Relaxed structures from a DFT study of Se on W's site in free-standing monolayer 2H-WSe2

They can include metastable forms and reference structures, such as a clean host or a free molecule. Learned potentials proposed many of the starting structures, and made any amorphous part.

A slab (Se73W35, charge +1, net moment 3 μB), relaxed in HSE06:
108
Lattice="19.7233 0 0 -9.8616 17.0809 0 0 0 19" pbc="T T F"
Se 6.586 1.899 7.836
Se 9.862 1.898 7.834
Se 13.138 1.899 7.836
Se 8.221 4.744 7.836
Se 11.503 4.744 7.836
Se -1.648 4.815 7.802
Se 1.649 4.815 7.801
Se 4.939 4.754 7.837
Se 14.785 4.754 7.838
Se -3.293 7.605 7.833
Se 0 7.614 7.839
Se 3.293 7.605 7.833
Se 6.579 7.589 7.833
Se 9.862 7.584 7.834
Se 13.145 7.589 7.834
Se -4.92 10.424 7.832
Se -1.64 10.439 7.832
Se 1.64 10.439 7.832
Se 4.92 10.424 7.831
Se 8.216 10.424 7.836
Se 11.507 10.424 7.836
Se -6.536 13.24 7.829
Se 6.536 13.239 7.829
Se -3.268 13.269 7.835
Se 0 13.279 7.832
Se 3.268 13.269 7.835
Se 9.861 13.266 7.835
Se -8.036 16.079 7.783
Se -4.86 16.101 7.81
Se -1.628 16.127 7.834
Se 1.628 16.127 7.834
Se 4.86 16.101 7.811
Se 8.035 16.076 7.78
Se 3.293 1.908 7.857
Se 16.432 1.906 7.858
Se 0.001 1.977 7.962
W 9.862 0.001 9.499
W 8.225 2.846 9.499
W 11.5 2.845 9.499
W 4.948 2.856 9.499
W 14.776 2.855 9.499
W -1.691 2.987 9.499
W 1.692 2.987 9.499
W -3.289 5.715 9.499
W 0 5.714 9.499
W 3.29 5.715 9.499
W 6.58 5.698 9.499
W 9.862 5.692 9.499
W 13.144 5.698 9.499
W 4.936 8.538 9.499
W 8.22 8.532 9.499
W 11.504 8.532 9.499
W 14.788 8.538 9.499
W -1.65 8.552 9.499
W 1.65 8.552 9.499
W -6.559 11.36 9.499
W -3.28 11.375 9.499
W 0 11.386 9.499
W 3.28 11.375 9.499
W 6.559 11.359 9.499
W 9.861 11.37 9.499
W -8.155 14.168 9.5
W -4.907 14.216 9.499
W -1.633 14.229 9.499
W 1.633 14.228 9.499
W 4.907 14.215 9.499
W 8.154 14.168 9.5
Se 9.859 16.291 9.501
W -6.439 17.056 9.499
W -3.264 17.072 9.499
W 3.264 17.072 9.5
W 6.442 17.054 9.5
Se 0.001 1.977 11.036
Se 3.293 1.908 11.141
Se 16.432 1.907 11.141
Se 6.586 1.899 11.162
Se 9.862 1.898 11.165
Se 13.138 1.899 11.162
Se 8.221 4.744 11.162
Se 11.503 4.744 11.162
Se -1.648 4.815 11.196
Se 1.649 4.815 11.196
Se 4.939 4.754 11.161
Se 14.785 4.754 11.161
Se -3.293 7.605 11.165
Se 0 7.614 11.159
Se 3.293 7.604 11.165
Se 6.578 7.589 11.165
Se 9.862 7.584 11.164
Se 13.145 7.589 11.165
Se -4.92 10.424 11.167
Se -1.64 10.439 11.167
Se 1.64 10.439 11.166
Se 4.92 10.423 11.167
Se 8.216 10.424 11.162
Se 11.507 10.424 11.162
Se -6.536 13.24 11.17
Se 6.535 13.239 11.17
Se -3.268 13.269 11.163
Se 0 13.279 11.166
Se 3.268 13.268 11.163
Se 9.861 13.265 11.164
Se -8.036 16.078 11.217
Se -4.86 16.101 11.189
Se -1.628 16.127 11.165
Se 1.628 16.127 11.165
Se 4.86 16.101 11.188
Se 8.034 16.076 11.22

A slab (Se73W35), relaxed in HSE06:
108
Lattice="19.7233 0 0 -9.8616 17.0809 0 0 0 19" pbc="T T F"
Se 6.579 1.899 7.842
Se 9.861 1.899 7.838
Se 13.143 1.9 7.842
Se 8.22 4.743 7.838
Se 11.503 4.743 7.838
Se -1.655 4.798 7.833
Se 1.654 4.798 7.833
Se 4.934 4.751 7.838
Se 14.789 4.752 7.838
Se -3.288 7.605 7.833
Se 0 7.611 7.834
Se 3.288 7.605 7.832
Se 6.575 7.587 7.838
Se 9.862 7.585 7.838
Se 13.148 7.587 7.839
Se -4.917 10.422 7.835
Se -1.638 10.437 7.834
Se 1.638 10.437 7.834
Se 4.918 10.423 7.835
Se 8.216 10.427 7.839
Se 11.507 10.427 7.839
Se -6.524 13.233 7.823
Se 6.525 13.235 7.823
Se -3.263 13.268 7.837
Se 0 13.278 7.835
Se 3.264 13.268 7.837
Se 9.862 13.278 7.847
Se -8.021 16.072 7.803
Se -4.854 16.104 7.827
Se -1.623 16.126 7.833
Se 1.624 16.126 7.833
Se 4.854 16.104 7.827
Se 8.021 16.074 7.804
Se 3.28 1.906 7.854
Se 16.442 1.907 7.855
Se -0.001 1.97 7.888
W 9.862 -0.001 9.501
W 8.222 2.847 9.501
W 11.501 2.847 9.501
W -1.631 2.913 9.501
W 1.631 2.913 9.501
W 4.931 2.854 9.5
W 14.791 2.855 9.501
W -3.3 5.725 9.501
W 0 5.73 9.501
W 3.3 5.725 9.5
W 6.578 5.692 9.5
W 9.861 5.691 9.5
W 13.145 5.692 9.501
W -4.929 8.537 9.501
W -1.644 8.55 9.501
W 1.644 8.55 9.5
W 4.929 8.538 9.5
W 8.218 8.533 9.5
W 11.505 8.533 9.501
W -6.556 11.361 9.501
W -3.276 11.375 9.501
W 0 11.385 9.501
W 3.277 11.376 9.501
W 6.557 11.362 9.501
W 9.862 11.371 9.501
W -8.123 14.17 9.5
W -4.902 14.205 9.501
W -1.63 14.23 9.501
W 1.631 14.23 9.501
W 4.902 14.206 9.501
W 8.125 14.17 9.501
Se 9.863 16.276 9.5
W -6.453 17.075 9.5
W -3.25 17.07 9.501
W 3.25 17.071 9.501
W 6.453 17.076 9.501
Se 3.28 1.906 11.146
Se 16.442 1.907 11.147
Se -0.001 1.972 11.116
Se 6.579 1.9 11.159
Se 9.861 1.899 11.164
Se 13.143 1.9 11.16
Se 8.219 4.743 11.163
Se 11.503 4.744 11.163
Se -1.654 4.798 11.168
Se 1.654 4.798 11.168
Se 4.934 4.751 11.163
Se 14.789 4.752 11.164
Se -3.288 7.605 11.169
Se 0 7.611 11.167
Se 3.288 7.605 11.168
Se 6.575 7.587 11.162
Se 9.861 7.586 11.163
Se 13.148 7.587 11.163
Se -4.917 10.422 11.166
Se -1.638 10.437 11.167
Se 1.638 10.437 11.167
Se 4.918 10.423 11.166
Se 8.216 10.427 11.162
Se 11.507 10.427 11.162
Se -6.524 13.234 11.179
Se 6.525 13.235 11.179
Se -3.263 13.268 11.165
Se 0 13.278 11.167
Se 3.264 13.268 11.165
Se 9.862 13.278 11.154
Se -8.021 16.073 11.197
Se -4.854 16.104 11.174
Se -1.624 16.126 11.169
Se 1.623 16.126 11.169
Se 4.854 16.104 11.175
Se 8.023 16.075 11.197

A slab (Se73W35, net moment 2 μB), relaxed in HSE06:
108
Lattice="19.7233 0 0 -9.8616 17.0809 0 0 0 19" pbc="T T F"
Se 6.574 1.896 7.839
Se 9.862 1.898 7.836
Se 13.15 1.897 7.839
Se 0 2.028 7.836
Se 4.931 4.747 7.837
Se 8.218 4.74 7.839
Se 11.506 4.741 7.839
Se 14.793 4.747 7.837
Se -1.65 4.813 7.823
Se 1.651 4.813 7.823
Se -3.29 7.609 7.834
Se 0.001 7.621 7.834
Se 3.292 7.61 7.834
Se 6.576 7.586 7.837
Se 9.862 7.583 7.837
Se 13.148 7.586 7.837
Se -4.921 10.427 7.833
Se -1.639 10.443 7.834
Se 1.641 10.443 7.834
Se 4.922 10.428 7.833
Se 8.218 10.426 7.838
Se 11.507 10.426 7.838
Se -6.538 13.245 7.832
Se 6.541 13.246 7.833
Se -3.268 13.271 7.836
Se 0.001 13.282 7.833
Se 3.27 13.271 7.836
Se 9.863 13.273 7.837
Se -8.049 16.077 7.783
Se -4.861 16.099 7.805
Se -1.628 16.128 7.836
Se 1.63 16.129 7.836
Se 4.863 16.1 7.806
Se 8.052 16.079 7.784
Se 3.258 1.902 7.87
Se 16.466 1.903 7.87
W 9.862 0.001 9.5
W 8.22 2.842 9.5
W 11.504 2.842 9.5
W 4.933 2.851 9.499
W 14.791 2.852 9.5
W -1.625 2.954 9.499
W 1.625 2.954 9.499
W -3.295 5.725 9.5
W 0.001 5.736 9.499
W 3.297 5.725 9.499
W 6.575 5.692 9.499
W 9.862 5.689 9.5
W 13.15 5.692 9.5
W -4.933 8.542 9.5
W 4.934 8.542 9.499
W 8.22 8.531 9.5
W 11.505 8.531 9.5
W -1.645 8.557 9.5
W 1.647 8.557 9.5
W -6.559 11.362 9.5
W -3.28 11.378 9.5
W 0.001 11.391 9.5
W 3.282 11.378 9.5
W 6.561 11.363 9.5
W 9.863 11.374 9.5
W -8.159 14.175 9.5
W -4.905 14.218 9.5
W -1.632 14.23 9.5
W 1.634 14.23 9.5
W 4.907 14.218 9.5
W 8.162 14.177 9.5
Se 9.865 16.362 9.501
W -6.44 17.037 9.5
W 6.442 17.039 9.5
W -3.268 17.069 9.5
W 3.269 17.07 9.5
Se 3.258 1.902 11.129
Se 16.466 1.903 11.13
Se 6.574 1.897 11.16
Se 9.862 1.898 11.164
Se 13.15 1.897 11.16
Se 0 2.028 11.162
Se 4.931 4.747 11.162
Se 8.218 4.741 11.16
Se 11.506 4.741 11.16
Se 14.793 4.747 11.162
Se -1.65 4.813 11.176
Se 1.651 4.813 11.175
Se -3.29 7.609 11.165
Se 0.001 7.62 11.165
Se 3.292 7.609 11.165
Se 6.576 7.586 11.162
Se 9.862 7.583 11.163
Se 13.148 7.586 11.162
Se -4.921 10.427 11.167
Se -1.639 10.443 11.166
Se 1.641 10.443 11.166
Se 4.923 10.427 11.167
Se 8.218 10.426 11.161
Se 11.507 10.426 11.161
Se -6.538 13.245 11.167
Se 6.541 13.246 11.167
Se -3.268 13.27 11.163
Se 0.001 13.282 11.167
Se 3.27 13.271 11.163
Se 9.863 13.273 11.163
Se -8.049 16.077 11.217
Se -4.861 16.099 11.194
Se -1.628 16.129 11.164
Se 1.63 16.129 11.164
Se 4.863 16.1 11.194
Se 8.052 16.079 11.216

A slab (Se73W35), relaxed in HSE06:
108
Lattice="19.7233 0 0 -9.8616 17.0809 0 0 0 19" pbc="T T F"
Se 6.579 1.901 7.84
Se 9.862 1.901 7.837
Se 13.146 1.901 7.84
Se 8.22 4.745 7.838
Se 11.505 4.745 7.838
Se -1.652 4.806 7.83
Se 1.654 4.806 7.83
Se 4.933 4.753 7.837
Se 14.791 4.753 7.837
Se -3.288 7.61 7.832
Se 0.001 7.617 7.834
Se 3.29 7.61 7.833
Se 6.576 7.589 7.838
Se 9.862 7.587 7.837
Se 13.149 7.589 7.838
Se -4.918 10.426 7.834
Se -1.638 10.442 7.833
Se 1.639 10.442 7.833
Se 4.92 10.426 7.834
Se 8.217 10.428 7.838
Se 11.507 10.428 7.838
Se -6.529 13.24 7.826
Se 6.531 13.24 7.826
Se -3.265 13.272 7.836
Se 0.001 13.282 7.834
Se 3.266 13.271 7.836
Se 9.862 13.278 7.843
Se -8.031 16.076 7.797
Se -4.856 16.105 7.82
Se -1.625 16.13 7.833
Se 1.626 16.13 7.833
Se 4.858 16.105 7.82
Se 8.032 16.076 7.797
Se 3.274 1.909 7.859
Se 16.451 1.908 7.859
Se 0.001 1.991 7.872
W 9.862 0.002 9.5
W 8.222 2.848 9.5
W 11.503 2.848 9.5
W -1.629 2.93 9.5
W 1.631 2.93 9.5
W 4.933 2.856 9.5
W 14.791 2.856 9.5
W -3.298 5.728 9.5
W 0.001 5.735 9.5
W 3.299 5.728 9.5
W 6.578 5.694 9.5
W 9.862 5.692 9.5
W 13.147 5.694 9.5
W -4.93 8.541 9.5
W 4.931 8.541 9.5
W 8.219 8.534 9.5
W 11.506 8.534 9.5
W -1.644 8.555 9.5
W 1.646 8.555 9.5
W -6.557 11.364 9.5
W -3.277 11.379 9.5
W 0.001 11.39 9.5
W 3.279 11.379 9.5
W 6.559 11.364 9.5
W 9.862 11.374 9.5
W -8.136 14.173 9.5
W -4.903 14.212 9.5
W -1.631 14.233 9.5
W 1.633 14.233 9.5
W 4.905 14.212 9.5
W 8.138 14.173 9.5
Se 9.862 16.311 9.5
W -6.449 17.066 9.5
W -3.255 17.073 9.5
W 3.256 17.073 9.5
W 6.451 17.066 9.5
Se 3.275 1.908 11.141
Se 16.45 1.908 11.141
Se 0.001 1.991 11.129
Se 6.579 1.901 11.159
Se 9.862 1.901 11.163
Se 13.146 1.901 11.16
Se 8.22 4.745 11.162
Se 11.505 4.745 11.162
Se -1.652 4.806 11.17
Se 1.654 4.806 11.17
Se 4.933 4.753 11.162
Se 14.791 4.753 11.162
Se -3.288 7.61 11.167
Se 0.001 7.617 11.166
Se 3.29 7.61 11.167
Se 6.576 7.589 11.162
Se 9.862 7.587 11.162
Se 13.149 7.589 11.162
Se -4.918 10.426 11.166
Se -1.638 10.442 11.166
Se 1.639 10.442 11.166
Se 4.92 10.426 11.166
Se 8.217 10.428 11.162
Se 11.508 10.428 11.161
Se -6.529 13.24 11.174
Se 6.53 13.24 11.174
Se -3.265 13.272 11.164
Se 0.001 13.282 11.166
Se 3.266 13.271 11.164
Se 9.862 13.277 11.157
Se -8.031 16.076 11.202
Se -4.856 16.105 11.18
Se -1.625 16.13 11.166
Se 1.626 16.13 11.166
Se 4.858 16.105 11.18
Se 8.032 16.076 11.203

A slab (Se73W35, charge +2), relaxed in HSE06:
108
Lattice="19.7233 0 0 -9.8616 17.0809 0 0 0 19" pbc="T T F"
Se 6.572 1.899 7.84
Se 9.861 1.897 7.828
Se 13.15 1.899 7.838
Se 4.933 4.745 7.832
Se 8.218 4.738 7.838
Se 11.505 4.738 7.838
Se 14.791 4.745 7.831
Se -1.655 4.84 7.805
Se 1.655 4.837 7.805
Se -3.296 7.61 7.835
Se 0 7.625 7.834
Se 3.296 7.61 7.834
Se 6.579 7.581 7.832
Se 9.862 7.575 7.832
Se 13.145 7.581 7.832
Se -4.922 10.421 7.829
Se -1.64 10.442 7.83
Se 1.64 10.442 7.83
Se 4.923 10.421 7.828
Se 8.217 10.413 7.836
Se 11.507 10.413 7.836
Se -6.538 13.233 7.831
Se 6.539 13.233 7.83
Se -3.267 13.264 7.837
Se 0 13.279 7.828
Se 3.267 13.264 7.835
Se 9.863 13.25 7.825
Se -8.021 16.067 7.806
Se -4.842 16.088 7.799
Se -1.628 16.128 7.837
Se 1.627 16.128 7.836
Se 4.841 16.088 7.797
Se 8.022 16.066 7.805
Se 3.247 1.886 7.879
Se 16.475 1.887 7.875
Se -0.001 2.057 7.859
W 9.862 0.007 9.5
W 8.223 2.837 9.5
W 11.5 2.837 9.499
W 4.929 2.855 9.5
W 14.794 2.855 9.498
W -1.617 3.007 9.497
W 1.617 3.007 9.501
W -3.3 5.716 9.499
W 0 5.733 9.499
W 3.3 5.716 9.499
W 6.571 5.689 9.499
W 9.862 5.686 9.499
W 13.152 5.689 9.499
W 4.941 8.539 9.499
W 8.221 8.521 9.499
W 11.503 8.521 9.5
W 14.783 8.538 9.5
W -1.648 8.559 9.499
W 1.649 8.559 9.499
W -3.283 11.371 9.5
W 0 11.389 9.499
W 3.283 11.371 9.499
W 6.56 11.353 9.499
W 9.862 11.361 9.5
W 13.164 11.353 9.5
W -8.17 14.15 9.501
W -4.906 14.216 9.501
W -1.629 14.226 9.5
W 1.63 14.226 9.499
W 4.906 14.216 9.499
W 8.172 14.15 9.5
Se 9.863 16.339 9.501
W -6.418 17.014 9.501
W 6.419 17.013 9.498
W -3.274 17.07 9.501
W 3.274 17.07 9.499
Se 3.248 1.887 11.124
Se 16.476 1.887 11.12
Se 0.001 2.057 11.139
Se 6.573 1.9 11.161
Se 9.862 1.897 11.171
Se 13.151 1.899 11.16
Se 4.933 4.746 11.167
Se 8.218 4.738 11.161
Se 11.505 4.738 11.161
Se 14.791 4.745 11.167
Se -1.654 4.837 11.193
Se 1.656 4.84 11.193
Se -3.295 7.61 11.164
Se 0 7.625 11.164
Se 3.296 7.61 11.164
Se 6.578 7.581 11.166
Se 9.862 7.575 11.167
Se 13.145 7.581 11.167
Se -4.922 10.42 11.171
Se -1.64 10.442 11.169
Se 1.64 10.442 11.169
Se 4.923 10.421 11.17
Se 8.216 10.413 11.163
Se 11.507 10.413 11.164
Se -6.538 13.232 11.17
Se 6.538 13.233 11.169
Se 9.862 13.25 11.175
Se -3.266 13.264 11.164
Se 0 13.279 11.171
Se 3.267 13.264 11.163
Se -8.022 16.066 11.196
Se -4.842 16.088 11.203
Se -1.627 16.128 11.163
Se 1.627 16.128 11.163
Se 4.842 16.088 11.2
Se 8.022 16.067 11.194

A slab (Se73W35, charge -1, net moment 1 μB), relaxed in r2SCAN+rVV10:
108
Lattice="19.7951 0 0 -9.8975 17.143 0 0 0 19" pbc="T T F"
Se 6.601 1.904 7.838
Se 9.898 1.905 7.835
Se 13.195 1.903 7.838
Se -1.656 4.807 7.83
Se 1.656 4.806 7.831
Se 4.95 4.767 7.837
Se 8.249 4.76 7.836
Se 11.547 4.76 7.836
Se 14.846 4.767 7.836
Se -3.299 7.632 7.83
Se 0 7.638 7.832
Se 3.299 7.632 7.83
Se 6.599 7.617 7.836
Se 9.898 7.616 7.836
Se 13.197 7.617 7.836
Se -4.936 10.465 7.832
Se -1.644 10.477 7.831
Se 1.644 10.477 7.831
Se 4.936 10.464 7.832
Se 8.247 10.472 7.836
Se 11.548 10.472 7.836
Se -6.553 13.293 7.823
Se -3.277 13.32 7.833
Se 0 13.328 7.831
Se 3.277 13.319 7.833
Se 6.553 13.292 7.823
Se 9.897 13.34 7.848
Se -8.065 16.146 7.781
Se 8.064 16.145 7.78
Se -4.88 16.164 7.813
Se -1.633 16.186 7.831
Se 1.633 16.186 7.831
Se 4.88 16.164 7.813
Se 3.287 1.918 7.853
Se 16.51 1.917 7.854
Se 0 1.984 7.852
W -1.639 2.92 9.5
W 1.641 2.918 9.5
W 4.951 2.862 9.5
W 8.251 2.856 9.5
W 11.546 2.856 9.5
W 14.845 2.862 9.5
W -3.305 5.745 9.5
W 0 5.748 9.5
W 3.305 5.745 9.5
W 6.601 5.715 9.5
W 9.898 5.712 9.5
W 13.195 5.715 9.5
W -4.946 8.571 9.5
W -1.65 8.583 9.5
W 1.65 8.583 9.5
W 4.946 8.571 9.5
W 8.248 8.569 9.5
W 11.548 8.569 9.5
W -6.581 11.408 9.5
W -3.288 11.42 9.5
W 0 11.429 9.5
W 3.288 11.42 9.5
W 6.581 11.408 9.5
W 9.897 11.421 9.5
W -8.155 14.242 9.5
W 8.154 14.242 9.5
W -4.92 14.265 9.5
W -1.636 14.282 9.5
W 1.637 14.282 9.5
W 4.92 14.265 9.5
Se 9.898 16.371 9.5
W -6.47 17.136 9.5
W -3.27 17.129 9.5
W 0 17.141 9.5
W 3.271 17.129 9.5
W 6.47 17.134 9.5
Se 3.287 1.918 11.148
Se 16.51 1.917 11.147
Se 0 1.984 11.149
Se 6.601 1.904 11.162
Se 9.898 1.905 11.165
Se 13.195 1.904 11.162
Se -1.656 4.807 11.17
Se 1.656 4.806 11.17
Se 4.95 4.767 11.164
Se 8.249 4.76 11.164
Se 11.547 4.76 11.164
Se 14.846 4.767 11.164
Se -3.299 7.632 11.17
Se 0 7.638 11.168
Se 3.299 7.632 11.171
Se 6.599 7.617 11.165
Se 9.898 7.616 11.164
Se 13.197 7.617 11.165
Se -4.936 10.465 11.168
Se -1.644 10.477 11.169
Se 1.644 10.477 11.169
Se 4.936 10.464 11.168
Se 8.247 10.472 11.164
Se 11.548 10.472 11.164
Se -6.553 13.293 11.178
Se -3.277 13.32 11.167
Se 0 13.328 11.17
Se 3.277 13.319 11.167
Se 6.553 13.292 11.178
Se 9.897 13.34 11.153
Se -8.065 16.146 11.22
Se 8.064 16.145 11.22
Se -4.88 16.164 11.187
Se -1.633 16.186 11.169
Se 1.633 16.186 11.169
Se 4.88 16.164 11.188

A slab (Se73W35, charge -1, net moment 1 μB), relaxed in HSE06:
108
Lattice="19.7233 0 0 -9.8616 17.0809 0 0 0 19" pbc="T T F"
Se 6.577 1.895 7.842
Se 9.862 1.896 7.84
Se 13.147 1.895 7.843
Se 4.932 4.749 7.84
Se 8.219 4.741 7.84
Se 11.506 4.741 7.84
Se 14.792 4.748 7.841
Se -1.65 4.79 7.833
Se 1.651 4.79 7.833
Se -3.287 7.604 7.834
Se 0 7.609 7.836
Se 3.287 7.604 7.834
Se 6.575 7.588 7.84
Se 9.862 7.586 7.84
Se 13.149 7.588 7.84
Se -4.919 10.426 7.836
Se -1.639 10.438 7.835
Se 1.638 10.438 7.835
Se 4.918 10.425 7.836
Se 8.217 10.431 7.84
Se 11.506 10.432 7.84
Se -6.531 13.243 7.827
Se 6.53 13.242 7.827
Se -3.267 13.27 7.838
Se 0 13.279 7.836
Se 3.266 13.27 7.837
Se 9.862 13.287 7.848
Se -8.045 16.084 7.788
Se -4.865 16.104 7.817
Se -1.628 16.125 7.835
Se 1.628 16.125 7.836
Se 4.865 16.104 7.818
Se 8.044 16.081 7.786
Se 3.275 1.911 7.856
Se 16.451 1.909 7.858
Se 0.001 1.978 7.859
W 8.221 2.844 9.501
W 11.504 2.844 9.501
W -1.635 2.911 9.5
W 1.639 2.911 9.5
W 4.934 2.851 9.5
W 14.791 2.85 9.501
W -3.293 5.724 9.501
W 0 5.726 9.5
W 3.294 5.724 9.5
W 6.577 5.693 9.5
W 9.862 5.69 9.501
W 13.147 5.693 9.501
W -4.929 8.539 9.501
W 4.928 8.539 9.5
W 8.218 8.536 9.5
W 11.505 8.536 9.501
W -1.644 8.551 9.501
W 1.644 8.551 9.5
W -6.558 11.366 9.501
W -3.277 11.378 9.501
W 0 11.386 9.501
W 3.277 11.377 9.501
W 6.557 11.365 9.5
W 9.861 11.378 9.5
W -8.132 14.186 9.5
W -4.905 14.212 9.501
W -1.632 14.229 9.501
W 1.632 14.229 9.501
W 4.904 14.211 9.501
W 8.132 14.184 9.5
Se 9.859 16.321 9.5
W -6.45 17.073 9.5
W -3.26 17.065 9.501
W 0 17.076 9.501
W 3.259 17.065 9.501
W 6.451 17.069 9.501
Se 3.275 1.911 11.144
Se 16.451 1.909 11.143
Se 0.001 1.978 11.141
Se 6.577 1.895 11.159
Se 9.862 1.896 11.162
Se 13.147 1.895 11.16
Se 4.932 4.749 11.16
Se 8.219 4.741 11.161
Se 11.505 4.741 11.161
Se 14.792 4.749 11.161
Se -1.65 4.79 11.168
Se 1.651 4.79 11.167
Se -3.287 7.604 11.167
Se 0 7.609 11.165
Se 3.287 7.604 11.167
Se 6.575 7.588 11.161
Se 9.862 7.586 11.161
Se 13.149 7.588 11.161
Se -4.919 10.426 11.165
Se -1.639 10.438 11.166
Se 1.638 10.438 11.166
Se 4.918 10.425 11.165
Se 8.217 10.431 11.16
Se 11.506 10.432 11.161
Se -6.532 13.244 11.174
Se 6.531 13.243 11.173
Se -3.267 13.27 11.164
Se 0 13.278 11.166
Se 3.266 13.27 11.164
Se 9.861 13.288 11.152
Se -8.046 16.085 11.21
Se -4.866 16.105 11.184
Se -1.628 16.125 11.167
Se 1.627 16.125 11.167
Se 4.865 16.104 11.184
Se 8.045 16.081 11.214

A slab (Se73W35, charge -2), relaxed in r2SCAN+rVV10:
108
Lattice="19.7951 0 0 -9.8975 17.143 0 0 0 19" pbc="T T F"
Se 6.601 1.899 7.839
Se 9.898 1.903 7.836
Se 13.195 1.899 7.839
Se 0 1.982 7.823
Se -1.649 4.789 7.833
Se 1.649 4.789 7.833
Se 4.948 4.765 7.839
Se 8.248 4.76 7.838
Se 11.548 4.76 7.838
Se 14.847 4.764 7.839
Se -3.297 7.627 7.832
Se 0 7.635 7.832
Se 3.296 7.627 7.832
Se 6.598 7.62 7.837
Se 9.898 7.619 7.838
Se 13.197 7.62 7.837
Se -4.937 10.468 7.834
Se -1.644 10.476 7.832
Se 1.644 10.476 7.832
Se 4.936 10.468 7.834
Se 8.248 10.48 7.838
Se 11.547 10.48 7.838
Se -6.556 13.303 7.825
Se -3.279 13.322 7.835
Se 0 13.327 7.831
Se 3.279 13.322 7.835
Se 6.556 13.302 7.825
Se 9.897 13.356 7.85
Se -8.073 16.164 7.779
Se -4.885 16.165 7.802
Se -1.635 16.184 7.834
Se 1.636 16.184 7.834
Se 4.885 16.165 7.802
Se 8.074 16.164 7.779
Se 3.288 1.919 7.852
Se 16.508 1.919 7.852
W -1.654 2.904 9.5
W 1.655 2.903 9.5
W 4.951 2.858 9.5
W 8.251 2.854 9.5
W 11.545 2.853 9.5
W 14.845 2.858 9.501
W -3.298 5.739 9.5
W 0 5.744 9.5
W 3.298 5.739 9.5
W 6.601 5.718 9.5
W 9.898 5.713 9.5
W 13.195 5.718 9.5
W -4.946 8.572 9.5
W -1.649 8.582 9.5
W 1.649 8.582 9.5
W 4.945 8.572 9.5
W 8.247 8.574 9.5
W 11.548 8.574 9.5
W -6.581 11.415 9.5
W -3.287 11.422 9.5
W 0 11.428 9.5
W 3.287 11.422 9.5
W 6.58 11.414 9.5
W 9.897 11.432 9.5
W -8.156 14.26 9.5
W -4.921 14.275 9.501
W -1.636 14.28 9.501
W 1.636 14.28 9.501
W 4.92 14.275 9.5
W 8.155 14.259 9.5
Se 9.898 16.413 9.5
W -6.456 17.138 9.5
W -3.28 17.119 9.501
W 0 17.139 9.501
W 3.28 17.119 9.501
W 6.457 17.137 9.5
Se 3.288 1.919 11.149
Se 16.508 1.919 11.149
Se 6.601 1.9 11.162
Se 9.898 1.903 11.165
Se 13.195 1.899 11.162
Se 0 1.982 11.178
Se -1.649 4.79 11.168
Se 1.649 4.789 11.167
Se 4.948 4.765 11.161
Se 8.248 4.76 11.163
Se 11.548 4.76 11.163
Se 14.847 4.765 11.162
Se -3.297 7.627 11.169
Se 0 7.635 11.169
Se 3.297 7.627 11.168
Se 6.598 7.62 11.164
Se 9.898 7.619 11.163
Se 13.197 7.62 11.164
Se -4.937 10.468 11.167
Se -1.644 10.476 11.169
Se 1.644 10.476 11.169
Se 4.936 10.467 11.167
Se 8.248 10.48 11.163
Se 11.547 10.48 11.163
Se -6.557 13.303 11.176
Se -3.279 13.322 11.166
Se 0 13.327 11.17
Se 3.279 13.322 11.166
Se 6.556 13.302 11.176
Se 9.897 13.356 11.15
Se -8.074 16.164 11.221
Se -4.885 16.165 11.199
Se -1.635 16.184 11.167
Se 1.635 16.184 11.168
Se 4.885 16.165 11.199
Se 8.076 16.164 11.22
